Relaxed surfaces of Hf4Ni2O (Fd-3m)

Miller indices refer to the conventional cell with roughly a = 12.1 Å. A slab's termination, or an adsorbate's site, needn't be the most stable one. Unless it was free, the lattice is the bulk crystal's, which may come from another functional.

A (511) slab (80 Hf, 40 Ni and 20 O atoms), relaxed in r2SCAN with the first 46 atoms held:
140
Lattice="8.5174 0 0 -4.2587 22.1289 0 0 0 26.2213" pbc="T T F"
Ni 6.388 3.292 11.067
Hf 0.54 7.677 11.12
Hf 3.719 7.677 11.12
Hf 2.129 10.453 11.112
Ni -0.515 14.852 11.207
Ni 4.773 14.852 11.207
Hf 6.388 5.939 11.422
Hf 0.54 20.79 11.7
Hf 3.719 20.79 11.7
Ni 2.129 3.094 11.767
O 0 5.737 12.136
O 4.259 5.737 12.136
Hf -2.129 16.802 12.136
O 2.129 16.802 12.136
Ni 6.388 8.38 12.506
Hf 0.54 12.813 12.573
Hf 3.719 12.813 12.573
Hf 2.129 5.535 12.851
Ni -0.515 18.752 13.066
Ni 4.773 18.752 13.066
Hf 6.388 1.022 13.16
Hf -0.54 3.798 13.152
Hf 4.798 3.798 13.152
Ni 2.129 8.182 13.206
Hf 0 9.835 13.295
Hf 4.259 9.835 13.295
Hf -2.129 20.9 13.295
O 2.129 20.9 13.295
Ni -2.129 11.488 13.385
Hf 0.54 15.873 13.438
Hf 3.719 15.873 13.438
Hf 2.129 18.648 13.43
Ni 0.515 0.919 13.525
Ni 3.744 0.919 13.525
Hf -2.129 14.135 13.74
Hf -0.54 6.857 14.018
Hf 4.798 6.857 14.018
Ni 2.129 11.29 14.085
Hf 2.129 2.869 14.454
O 6.388 2.869 14.454
O 0 13.933 14.454
O 4.259 13.933 14.454
Ni -2.129 16.576 14.824
Hf 0.54 21.009 14.891
Hf 3.719 21.009 14.891
Hf 2.129 13.731 15.169
Hf 6.388 0.615 7.733
O -0.121 11.282 7.722
O 4.38 11.282 7.722
O 2.129 0.505 7.757
Hf -0.448 18.597 8.008
Hf 4.707 18.597 8.008
Hf -2.129 11.482 8.2
Ni 2.129 14.504 8.349
Hf 0.552 9.532 8.506
Hf 3.706 9.532 8.506
Hf 6.388 4.484 8.643
Hf 2.129 6.669 8.635
Hf 2.129 2.334 8.711
Hf -3.677 21.679 8.694
Hf -0.581 21.679 8.694
O 2.129 4.532 8.769
Hf -0.186 15.606 8.778
Hf 4.445 15.606 8.778
Ni 2.129 17.254 8.77
Ni 5.046 2.333 8.913
Ni 7.73 2.333 8.913
Ni -0.652 6.711 9.144
Ni 4.911 6.711 9.144
Ni -2.129 13.971 9.137
Hf 2.129 19.964 9.101
Hf 0.56 12.575 9.243
Hf 3.699 12.575 9.243
Ni -2.129 17.205 9.329
O 2.129 8.552 9.829
O 0.007 19.725 9.808
O 4.252 19.725 9.808
Hf 6.388 8.812 9.931
Ni 6.388 0.271 10.218
Hf 0.5 4.584 10.204
Hf 3.759 4.584 10.204
Hf -2.129 19.54 10.507
Ni -0.398 10.559 10.815
Ni 4.657 10.559 10.815
Hf 2.129 14.953 10.795
Hf 0.554 17.771 10.82
Hf 3.705 17.771 10.82
O 2.129 12.713 10.972
Ni -2.129 22.033 10.953
Hf 0.136 1.598 11.066
Hf 4.122 1.598 11.066
Hf -2.129 12.525 11.069
Ni 0.566 4.86 15.368
Ni 3.693 4.86 15.368
Hf 2.129 7.174 15.514
Hf 6.388 9.221 15.508
Hf -0.542 11.996 15.489
Hf 4.801 11.996 15.489
Hf -0.156 18.076 15.491
Hf 4.415 18.076 15.491
O 6.388 6.986 15.616
Ni 2.129 16.44 15.588
Hf 4.815 1.894 15.746
Hf 7.961 1.894 15.746
Hf 6.388 4.729 15.811
Ni 0.402 9.131 15.835
Ni 3.856 9.131 15.835
Ni -2.129 19.771 15.766
Hf 2.129 0.151 16.134
Hf -0.496 15.101 16.398
Hf 4.755 15.101 16.398
Ni 2.129 19.266 16.408
Hf 2.129 10.871 16.701
O -2.129 11.097 16.781
O 0.003 22.081 16.763
O 4.256 22.081 16.763
Hf -0.515 7.083 17.292
Hf 4.773 7.083 17.292
Ni 2.129 2.389 17.361
Ni 0.692 13.005 17.44
Ni 3.567 13.005 17.44
Hf 2.129 21.62 17.411
Ni 2.129 5.764 17.51
Ni 0.731 17.437 17.642
Ni 3.528 17.437 17.642
Ni 6.388 2.346 17.844
Hf 0.222 4.051 17.796
Hf 4.036 4.051 17.796
O -2.129 15.137 17.835
Hf -2.129 17.315 17.842
Hf 2.129 15.242 17.943
Hf -3.741 19.96 17.865
Hf -0.518 19.96 17.865
Hf -2.129 12.974 17.955
Hf -0.511 10.131 18.075
Hf 4.77 10.131 18.075
Ni 6.388 5.18 18.247
Hf 2.129 8.157 18.397
Hf 0.23 1.053 18.56
Hf 4.029 1.053 18.56

A (531) slab (80 Hf, 40 Ni and 20 O atoms), relaxed in r2SCAN with the first 56 atoms held:
140
Lattice="14.7526 0 0 -2.4588 14.5463 0 0 0 25.7508" pbc="T T F"
Hf 4.294 7.276 10.931
Hf 13.212 9.082 10.938
Ni -1.865 12.153 10.879
Ni 13.82 4.227 11.002
Hf 4 4.101 11.182
Hf 10.753 13.654 11.447
Ni 6.444 5.131 11.494
Hf 5.835 10.03 11.454
O 4.918 2.078 11.572
Hf 12.294 2.078 11.572
O 3.688 9.351 11.572
O 11.064 9.351 11.572
Hf 11.376 5.048 11.698
Hf 1.541 8.672 11.691
Ni 0.932 13.571 11.651
Hf 5.835 0.056 11.963
Ni 8.309 14.475 12.143
Hf 8.917 9.62 12.207
Hf 3.082 11.426 12.214
Ni 9.241 6.549 12.266
Ni 0 1.548 12.546
Hf -0.623 6.445 12.458
Hf 1.229 3.948 12.59
Hf 8.606 3.948 12.59
Ni 2.459 6.348 12.635
Hf 0 11.221 12.59
O 7.376 11.221 12.59
Hf 3.082 1.452 12.723
Ni 7.97 1.347 12.915
Ni 6.444 7.968 13.038
Hf 11.671 11.016 12.967
Hf 5.835 12.823 12.974
Hf 11.376 7.841 13.218
Hf 5.835 2.848 13.483
Ni -0.932 8.871 13.53
Hf -1.541 13.771 13.49
Hf 4.918 5.819 13.608
O 12.294 5.819 13.608
O 3.688 13.092 13.608
O 11.064 13.092 13.608
Ni 10.767 2.766 13.687
Hf 4 8.789 13.734
Hf 8.917 12.413 13.727
Hf 13.212 3.796 13.999
Hf 12.917 0.621 14.25
Ni 3.391 3.669 14.179
Hf 1.541 13.361 14.243
Ni 1.865 10.29 14.302
Hf 6.753 10.185 14.494
O 2.459 0.416 14.626
Hf 9.835 0.416 14.626
Ni 7.376 5.289 14.582
Hf 1.229 7.689 14.626
Hf 8.606 7.689 14.626
Ni 9.835 10.089 14.671
Hf 10.458 5.192 14.759
O 10.76 1.894 7.724
Ni 1.158 5.802 7.823
Hf 3.459 7.189 7.968
Hf 8.815 2.111 8.246
Hf 3.063 4.108 8.194
O 7.458 3.821 8.58
Hf 0.642 8.412 8.64
Ni 12.599 8.758 8.632
Hf 5.985 11.08 8.576
Hf 11.839 13.593 8.558
Hf -1.151 11.103 8.662
Ni 6.413 13.657 8.749
Hf 11.623 3.433 8.843
Hf 0 3.507 8.793
Hf 5.873 5.232 8.887
Hf 11.322 0.318 8.983
Ni 5.508 8.541 9.081
Ni 6.563 0.364 9.349
O 11.088 5.612 9.447
Hf 13.202 6.21 9.37
Hf 3.303 9.839 9.395
Ni -0.045 13.242 9.369
Ni 13.62 1.269 9.505
Hf 2.513 12.823 9.474
O 9.917 12.879 9.456
Hf 3.981 1.185 9.629
Hf 8.973 4.907 9.622
O 3.736 5.647 9.583
Ni 8.058 9.817 9.787
Hf 10.711 10.885 9.855
Hf 10.492 7.656 10.143
Ni 0.957 10.77 10.13
Ni 2.005 2.883 10.226
Hf 1.55 5.878 10.209
Hf 6.696 2.716 10.375
Hf 7.409 7.389 10.549
Hf 7.968 12.304 10.548
Ni 4.913 12.406 10.49
Hf 1.149 0.44 10.59
O 0.016 7.464 10.555
Hf 8.726 0.399 10.745
Ni 9.874 2.761 10.656
Ni 0.513 5.081 14.862
Hf 6.753 0.229 15.004
Hf 0.93 2.038 14.995
Ni -0.942 11.633 15.066
Hf 4.004 11.602 15.283
Hf 13.196 6.669 15.464
Ni 6.555 12.596 15.514
O 6.164 2.303 15.642
O 4.931 9.597 15.617
O 13.481 2.308 15.655
Hf 8.324 3.049 15.652
Ni 3.449 6.683 15.736
Hf 12.206 9.559 15.68
Hf 4.012 1.668 15.818
Hf 11.437 12.58 15.843
Ni 10.68 7.385 16.102
Hf 5.841 7.497 16.076
Ni 0.016 9.149 16.128
Ni 9.244 14.04 16.17
Hf 11.304 2.509 16.342
Hf 5.618 4.431 16.3
Hf 2.43 4.471 16.436
Hf -0.631 14.009 16.536
Hf 1.188 11.401 16.591
Hf 8.599 11.447 16.604
Ni 2.571 13.788 16.633
O 9.89 4.249 16.711
Ni 7.884 8.87 16.747
Hf 3.068 8.981 16.74
Ni 8.806 0.955 16.912
Hf -0.585 3.974 16.979
Hf 8.285 5.91 17.017
Hf 13.872 0.799 17.226
Ni 1.444 2.159 17.333
Hf 11.465 5.445 17.549
Hf 0.6 6.978 17.452
Hf 5.219 13.297 17.513
O 12.344 13.575 17.468
O 13.535 5.912 17.64
Hf 5.858 10.226 17.563
Hf 6.542 1.676 17.695
Ni 3.569 11.333 17.762

A (210) slab (64 Hf, 32 Ni and 16 O atoms), relaxed in r2SCAN with the first 42 atoms held:
112
Lattice="12.0455 0 0 -6.0227 13.4672 0 0 0 25.6044" pbc="T T F"
Ni 0.364 2.856 10.844
Hf 2.269 7.407 11.03
Hf 6.765 7.407 11.03
Ni 0.364 11.958 11.215
Hf 7.528 1.356 11.371
Ni 9.398 5.875 11.54
Hf 4.517 0.332 11.712
Hf 0 5.387 11.703
O 6.023 5.387 11.703
Hf -4.517 10.442 11.694
O -3.011 12.121 11.703
Hf 3.011 12.121 11.703
Ni 2.648 4.899 11.866
Hf 4.517 9.418 12.035
Ni 5.659 12.283 12.191
Hf 5.28 3.367 12.376
Hf 9.777 3.367 12.376
Ni -0.364 7.918 12.561
Hf -1.506 10.783 12.718
Ni 2.648 1.835 12.887
Hf 0 1.347 13.05
O 6.023 1.347 13.05
Hf 4.517 6.402 13.04
Hf -3.011 8.08 13.05
O 3.011 8.08 13.05
Hf 1.506 9.759 13.059
Ni 9.398 0.859 13.212
Hf 7.528 5.378 13.382
Ni 6.387 8.243 13.538
Hf -3.754 12.794 13.723
Hf 0.743 12.794 13.723
Ni 0.364 3.877 13.908
Hf 1.506 6.743 14.064
Ni 3.375 11.262 14.234
Hf 7.528 2.361 14.387
Hf 3.011 4.04 14.396
O 9.034 4.04 14.396
Hf -1.506 5.719 14.406
O 0 10.774 14.396
Hf 6.023 10.774 14.396
Ni -3.375 10.286 14.559
Hf 4.517 1.338 14.728
Hf -1.361 9.474 7.743
O -3.082 10.7 7.726
Hf 5.928 3.692 7.782
O 0.187 3.874 7.851
Hf -4.278 12.428 7.93
Ni 8.353 4.587 7.972
Hf 2.872 10.883 7.979
Hf 1.525 8.206 8.182
Ni 3.533 3.129 8.318
Hf 0.839 2.042 8.396
Hf 8.362 1.977 8.353
Ni 6.603 6.428 8.695
Hf 7.569 9.403 8.699
Ni 0.512 10.96 8.715
Hf 5.908 0.161 8.88
Hf 1.555 5.032 8.87
O 3.034 6.76 8.928
Ni 3.272 0.662 8.961
Hf 4.507 8.372 9.011
O -5.9 13.43 8.962
Hf -1.433 4.049 9.147
Hf -2.756 6.888 9.147
Ni 2.396 12.99 9.338
Ni -0.165 6.864 9.422
Hf 5.342 11.464 9.627
Hf -2.175 11.496 9.737
Ni 5.591 2.498 9.935
Hf 4.518 5.37 9.9
Hf 10.563 0.999 10.213
Hf 7.572 4.395 10.3
O 6.002 9.433 10.313
Ni 2.575 9.926 10.262
O 9.027 2.672 10.354
Hf -0.121 9.283 10.456
Hf 2.898 2.753 10.564
Ni -2.739 9.01 10.596
Hf -4.534 13.456 10.75
Ni 5.66 4.147 14.865
Hf -0.741 8.763 15.059
Hf 3.734 8.768 15.133
Ni 5.681 13.298 15.237
Hf 10.548 2.783 15.45
Hf 6.273 6.931 15.634
Ni 8.832 7.144 15.561
Hf 3.075 13.41 15.646
O 2.99 0.002 15.723
O 0.055 6.713 15.723
Hf 1.527 1.719 15.789
Hf -1.593 11.781 15.797
Ni 3.384 6.286 16.012
Ni 6.373 0.16 16.14
Hf 1.418 10.824 16.115
Hf 0.79 4.671 16.492
Hf 8.175 4.712 16.456
Ni 3.609 3.075 16.675
Ni 6.048 9.301 16.682
Hf -4.666 12.193 16.796
Ni 8.615 2.104 16.912
Hf -3.382 9.29 16.863
O 0.048 2.675 16.975
Hf 1.53 7.835 17.038
Hf 6.092 2.59 17.131
Ni 5.374 5.083 17.117
Hf 4.442 11.033 17.134
O 2.798 9.604 17.15
Hf -1.394 6.801 17.357
Ni -0.748 9.307 17.389
Hf 11.264 0.797 17.59
Hf 3.662 0.755 17.656
Hf 4.714 7.319 17.933
